Relaxed surfaces of Ag2ZnSiTe4 (I-4)

Miller indices refer to the conventional cell with roughly a = 6.4 Å, c = 12.0 Å. A slab's termination, or an adsorbate's site, needn't be the most stable one. Unless it was free, the lattice is the bulk crystal's, which may come from another functional.

A (101) slab (12 Ag, 6 Si, 24 Te and 6 Zn atoms), relaxed in r2SCAN+rVV10 with the first 22 atoms held:
48
Lattice="7.4006 0 0 -2.0329 11.4055 0 0 0 31.0834" pbc="T T F"
Te 3.614 3.703 12.003
Te -1.103 9.406 12.003
Ag 1.016 3.005 12.761
Ag 3.7 8.707 12.761
Te -0.189 5.378 13.61
Te 2.495 11.081 13.61
Zn 4.717 4.746 14.151
Zn 0 10.449 14.151
Te 0.741 1.213 14.888
Te 3.425 6.916 14.888
Si 5.733 0.785 15.542
Si 1.016 6.487 15.542
Te 4.616 2.987 16.104
Te -0.101 8.69 16.104
Ag 2.033 2.526 16.932
Ag 4.717 8.229 16.932
Te 0.93 4.966 17.564
Te 3.614 10.669 17.564
Ag 5.733 4.268 18.322
Ag 1.016 9.97 18.322
Te 1.844 0.938 19.171
Te 4.528 6.641 19.171
Te 2.301 4.484 8.005
Te 5.177 9.87 8.022
Te 5.887 5.801 9.035
Te 1.291 11.19 9.018
Ag 3.666 2.451 9.079
Zn 0.123 3.815 9.265
Zn 3.121 9.352 9.386
Si 3.618 5.306 10.023
Si -1.059 10.886 9.955
Te -0.192 1.678 10.629
Te 2.356 7.382 10.754
Ag 4.538 1.105 11.296
Ag -0.358 6.841 11.284
Zn 6.775 0.273 19.779
Zn 2.081 5.955 19.808
Te 5.489 2.465 20.399
Te 0.678 8.128 20.384
Si 3.065 2.113 21.113
Si 5.697 7.617 21.2
Te 4.436 9.818 21.615
Te 2.073 4.309 21.807
Ag -0.653 4.322 21.94
Ag 1.651 9.973 22.072
Ag -0.96 11.033 22.783
Te 3.279 0.93 23.335
Te 5.604 6.381 23.266

A (001) slab (6 Ag, 3 Si, 12 Te and 3 Zn atoms), relaxed in r2SCAN+rVV10 with the first 14 atoms held:
24
Lattice="6.3028 0 0 0 6.3028 0 0 0 32.1247" pbc="T T F"
Te 4.668 1.414 11.608
Te 1.635 4.889 11.608
Zn 0 0 13.108
Ag 3.151 3.151 13.108
Te 1.414 1.635 14.608
Te 4.889 4.668 14.608
Ag 3.151 0 16.062
Si 0 3.151 16.062
Te 4.786 1.738 17.517
Te 1.517 4.565 17.517
Ag 0 0 19.016
Zn 3.151 3.151 19.016
Te 1.738 1.517 20.516
Te 4.565 4.786 20.516
Ag 0 0 8.559
Te 2.013 1.661 8.627
Te 4.289 4.641 8.627
Ag 0 3.151 9.958
Si 3.151 0 10.115
Si 3.151 0 22.02
Ag 0 3.151 22.064
Zn 0 0 22.335
Te 4.559 1.429 23.546
Te 1.743 4.874 23.546
